Relaxed structures: P-6m2 InSe(0001) on C2/c SrAl4O7(110)

6 cells of InSe(0001) on 2 of SrAl4O7(110), with [1-210] along [1-10]; the film is strained by +4.2% and −2.8% in the plane and −0.4% along its normal. The learned potential PET-MAD placed the film on the substrate, for up to three pairs of terminations. DFT then relaxed up to 6 Å on each side of the interface, with the rest of the substrate held and the rest of the film rigid, and the same atoms of each slab alone.

The interface (48 Al, 48 In, 84 O, 48 Se and 12 Sr atoms), relaxed in r2SCAN+rVV10:
240
Lattice="-1.8012 7.7044 0 -11.0682 0 0 0 0 67.2" pbc="T T F"
O -8.053 6.036 6.821
O -2.519 6.036 6.821
O -8.658 1.975 7.338
O -3.124 1.975 7.338
Al -12.146 5.313 7.271
Al -6.612 5.313 7.271
O -10.878 6.394 7.472
O -5.344 6.394 7.472
Sr -10.614 0.814 7.587
Sr -5.08 0.814 7.587
O -6.564 3.835 8.146
O -1.03 3.835 8.146
Al -9.27 6.119 8.085
Al -3.736 6.119 8.085
Al -8.206 3.027 8.569
Al -2.672 3.027 8.569
O -9.335 4.457 8.832
O -3.801 4.457 8.832
O -8.644 7.379 9.1
O -3.11 7.379 9.1
Al -10.879 3.785 9.499
Al -5.345 3.785 9.499
O -10.543 2.111 9.768
O -5.009 2.111 9.768
O -7.761 2.392 10.152
O -2.227 2.392 10.152
Al -7.399 0.696 10.376
Al -1.865 0.696 10.376
O -11.422 4.804 10.765
O -5.888 4.804 10.765
O -8.983 0.021 10.927
O -3.449 0.021 10.927
Al -10.166 1.314 11.269
Al -4.632 1.314 11.269
O -6.221 0.597 11.736
O -0.687 0.597 11.736
Al -10.877 6.133 11.728
Al -5.342 6.133 11.728
Sr -7.753 3.866 12.205
Sr -2.219 3.866 12.205
O -9.305 5.87 12.442
O -3.771 5.87 12.442
O -9.62 2.233 12.616
O -4.086 2.233 12.616
O -12.072 6.279 13.01
O -6.538 6.279 13.01
Al -8.112 7.034 13
Al -2.578 7.034 13
Al -10.161 2.703 14.19
Al -4.627 2.703 14.19
O -11.735 3.458 14.181
O -6.201 3.458 14.181
O -8.653 7.504 14.574
O -3.119 7.504 14.574
O -8.968 3.868 14.749
O -3.434 3.868 14.749
Sr -10.52 5.871 14.986
Sr -4.986 5.871 14.986
O -10.254 1.434 15.451
O -4.72 1.434 15.451
Al -7.394 3.62 15.462
Al -1.86 3.62 15.462
Al -6.309 0.718 15.925
Al -0.775 0.718 15.925
O -7.487 2.023 16.268
O -1.953 2.023 16.268
O -6.853 4.965 16.405
O -1.319 4.965 16.405
Al -9.076 1.347 16.797
Al -3.542 1.347 16.797
O -10.52 7.37 17.065
O -4.986 7.37 17.065
O -7.753 7.637 17.436
O -2.219 7.637 17.436
Al -7.395 5.956 17.703
Al -1.861 5.956 17.703
O -9.619 2.338 18.096
O -4.085 2.338 18.096
O -8.985 5.28 18.232
O -3.451 5.28 18.232
Al -10.162 6.585 18.575
Al -4.628 6.585 18.575
Al -9.078 3.683 19.038
Al -3.543 3.683 19.038
O -11.752 5.869 19.049
O -6.218 5.869 19.049
Sr -5.952 1.432 19.515
Sr -0.418 1.432 19.515
O -7.504 3.435 19.752
O -1.97 3.435 19.752
O -9.62 7.504 19.926
O -4.086 7.504 19.926
O -10.271 3.845 20.32
O -4.737 3.845 20.32
Al -11.845 4.6 20.31
Al -6.311 4.6 20.31
Al -8.36 0.269 21.5
Al -2.826 0.269 21.5
O -9.934 1.024 21.49
O -4.4 1.024 21.49
O -6.852 5.07 21.884
O -1.318 5.07 21.884
O -7.167 1.433 22.058
O -1.633 1.433 22.058
Sr -8.719 3.437 22.295
Sr -3.185 3.437 22.295
O -10.231 6.665 22.71
Al -11.129 1.18 22.779
Al -5.592 1.183 22.776
O -4.699 6.716 22.778
Al -11.819 5.984 23.216
Al -6.293 5.994 23.222
O -7.475 7.288 23.569
O -1.924 7.284 23.585
O -5.046 2.52 23.732
O -10.611 2.512 23.754
Al -9.066 6.598 24.073
Al -3.516 6.617 24.136
O -8.697 4.924 24.35
O -3.188 4.92 24.393
O -11.462 5.197 24.721
O -5.916 5.204 24.721
Al -11.137 3.525 25.043
Al -5.598 3.525 25.013
O -9.703 7.645 25.28
O -3.993 7.648 25.437
O -7.176 2.869 25.594
O -1.636 2.89 25.703
Al -8.301 4.271 25.932
Al -2.801 4.263 25.977
Al -7.263 1.199 26.276
O -9.915 3.49 26.376
O -4.436 3.475 26.42
Al -1.705 1.254 26.47
Sr -11.566 6.71 26.703
O -5.63 0.883 26.784
Sr -5.926 6.572 26.779
O -11.178 1.082 27.179
O -7.788 5.258 27.204
O -2.327 5.339 27.205
Al -4.5 2.006 27.361
Al -9.872 2.143 27.473
O -8.421 1.269 27.581
O -2.994 1.302 27.662
Se -2.363 4.184 29.698
Se -10.357 6.704 29.848
Se -1.431 0.229 29.922
Se -5.391 1.708 29.906
Se -9.631 2.91 29.946
Se -6.31 5.443 29.86
In -7.831 1.239 30.985
In -0.948 2.497 31.15
In -8.649 5.122 31.055
In -1.605 6.271 31.136
In -5.545 7.62 31.127
In -4.561 3.897 31.154
In -7.778 1.213 33.845
In -0.705 2.493 33.901
In -4.682 3.784 33.915
In -8.678 5.058 33.876
In -1.599 6.332 33.901
In -5.593 7.641 33.904
Se -1.46 0.302 35.136
Se -5.45 1.586 35.136
Se -9.439 2.87 35.136
Se -2.361 4.154 35.136
Se -6.35 5.438 35.136
Se -10.34 6.722 35.136
Se -7.791 1.189 38.256
Se -0.712 2.473 38.256
Se -4.702 3.757 38.256
Se -8.691 5.042 38.256
Se -1.613 6.326 38.256
Se -5.602 7.61 38.256
In -10.121 0.81 39.506
In -3.043 2.095 39.506
In -7.032 3.379 39.506
In -11.022 4.663 39.506
In -3.943 5.947 39.506
In -7.933 7.231 39.506
In -10.122 0.807 42.295
In -3.044 2.091 42.295
In -7.033 3.375 42.295
In -11.023 4.659 42.295
In -3.944 5.943 42.295
In -7.934 7.227 42.295
Se -7.793 1.187 43.545
Se -0.714 2.471 43.545
Se -4.704 3.755 43.545
Se -8.693 5.039 43.545
Se -1.615 6.323 43.545
Se -5.604 7.607 43.545
Se -1.458 0.305 46.665
Se -5.447 1.589 46.665
Se -9.437 2.873 46.665
Se -2.358 4.157 46.665
Se -6.348 5.441 46.665
Se -10.337 6.726 46.665
In -7.776 1.213 47.916
In -0.698 2.497 47.916
In -4.687 3.781 47.916
In -8.677 5.065 47.916
In -1.598 6.349 47.916
In -5.588 7.634 47.916
In -7.778 1.209 50.704
In -0.699 2.493 50.704
In -4.689 3.777 50.704
In -8.678 5.061 50.704
In -1.6 6.345 50.704
In -5.589 7.629 50.704
Se -1.46 0.302 51.955
Se -5.45 1.586 51.955
Se -9.439 2.87 51.955
Se -2.361 4.154 51.955
Se -6.35 5.438 51.955
Se -10.34 6.722 51.955
Se -7.791 1.189 55.075
Se -0.712 2.473 55.075
Se -4.702 3.757 55.075
Se -8.691 5.042 55.075
Se -1.613 6.326 55.075
Se -5.602 7.61 55.075
In -10.121 0.81 56.325
In -3.043 2.095 56.325
In -7.032 3.379 56.325
In -11.022 4.663 56.325
In -3.943 5.947 56.325
In -7.933 7.231 56.325
In -10.118 0.81 59.115
In -3.04 2.094 59.115
In -7.029 3.378 59.115
In -11.019 4.662 59.115
In -3.94 5.946 59.115
In -7.93 7.23 59.115
Se -7.789 1.189 60.367
Se -0.711 2.473 60.367
Se -4.7 3.757 60.367
Se -8.69 5.041 60.367
Se -1.611 6.325 60.367
Se -5.601 7.609 60.367

The strained slab of P-6m2 InSe(0001) alone (48 In and 48 Se atoms), relaxed in r2SCAN+rVV10:
96
Lattice="-1.8012 7.7044 0 -11.0682 0 0 0 0 44.8" pbc="T T F"
Se -1.452 0.299 7.138
Se -5.441 1.585 7.139
Se -9.433 2.87 7.139
Se -2.353 4.151 7.137
Se -6.345 5.436 7.138
Se -10.333 6.723 7.138
In -7.771 1.208 8.387
In -0.693 2.49 8.388
In -4.682 3.777 8.389
In -8.674 5.061 8.388
In -1.593 6.342 8.388
In -5.583 7.627 8.388
In -7.769 1.216 11.184
In -0.691 2.5 11.184
In -4.68 3.784 11.183
In -8.67 5.068 11.184
In -1.591 6.351 11.184
In -5.58 7.635 11.184
Se -1.452 0.306 12.433
Se -5.442 1.591 12.433
Se -9.431 2.875 12.433
Se -2.353 4.159 12.433
Se -6.342 5.443 12.433
Se -10.332 6.727 12.433
Se -7.783 1.194 15.553
Se -0.704 2.478 15.553
Se -4.694 3.762 15.553
Se -8.683 5.046 15.553
Se -1.605 6.33 15.553
Se -5.594 7.614 15.553
In -10.113 0.815 16.802
In -3.035 2.099 16.802
In -7.024 3.383 16.802
In -11.014 4.667 16.802
In -3.935 5.951 16.802
In -7.925 7.235 16.802
In -10.114 0.811 19.592
In -3.036 2.095 19.592
In -7.025 3.379 19.592
In -11.015 4.663 19.592
In -3.936 5.947 19.592
In -7.926 7.231 19.592
Se -7.784 1.191 20.841
Se -0.706 2.475 20.841
Se -4.695 3.759 20.841
Se -8.685 5.043 20.841
Se -1.606 6.327 20.841
Se -5.596 7.611 20.841
Se -1.45 0.31 23.962
Se -5.439 1.594 23.962
Se -9.429 2.878 23.962
Se -2.35 4.162 23.962
Se -6.34 5.446 23.962
Se -10.329 6.73 23.962
In -7.768 1.218 25.212
In -0.69 2.502 25.212
In -4.679 3.786 25.212
In -8.669 5.07 25.212
In -1.59 6.354 25.212
In -5.58 7.638 25.212
In -7.77 1.214 28.001
In -0.691 2.498 28.001
In -4.681 3.782 28.001
In -8.67 5.066 28.001
In -1.592 6.35 28.001
In -5.581 7.634 28.001
Se -1.452 0.306 29.252
Se -5.442 1.591 29.252
Se -9.431 2.875 29.252
Se -2.353 4.159 29.252
Se -6.342 5.443 29.252
Se -10.332 6.727 29.252
Se -7.783 1.194 32.372
Se -0.704 2.478 32.372
Se -4.694 3.762 32.372
Se -8.683 5.046 32.372
Se -1.605 6.33 32.372
Se -5.594 7.614 32.372
In -10.113 0.815 33.621
In -3.035 2.099 33.621
In -7.024 3.383 33.621
In -11.014 4.667 33.621
In -3.935 5.951 33.621
In -7.925 7.235 33.621
In -10.11 0.814 36.411
In -3.032 2.098 36.411
In -7.021 3.382 36.411
In -11.011 4.666 36.411
In -3.932 5.95 36.411
In -7.922 7.234 36.411
Se -7.781 1.193 37.663
Se -0.703 2.478 37.663
Se -4.692 3.762 37.663
Se -8.682 5.046 37.663
Se -1.603 6.33 37.663
Se -5.593 7.614 37.663
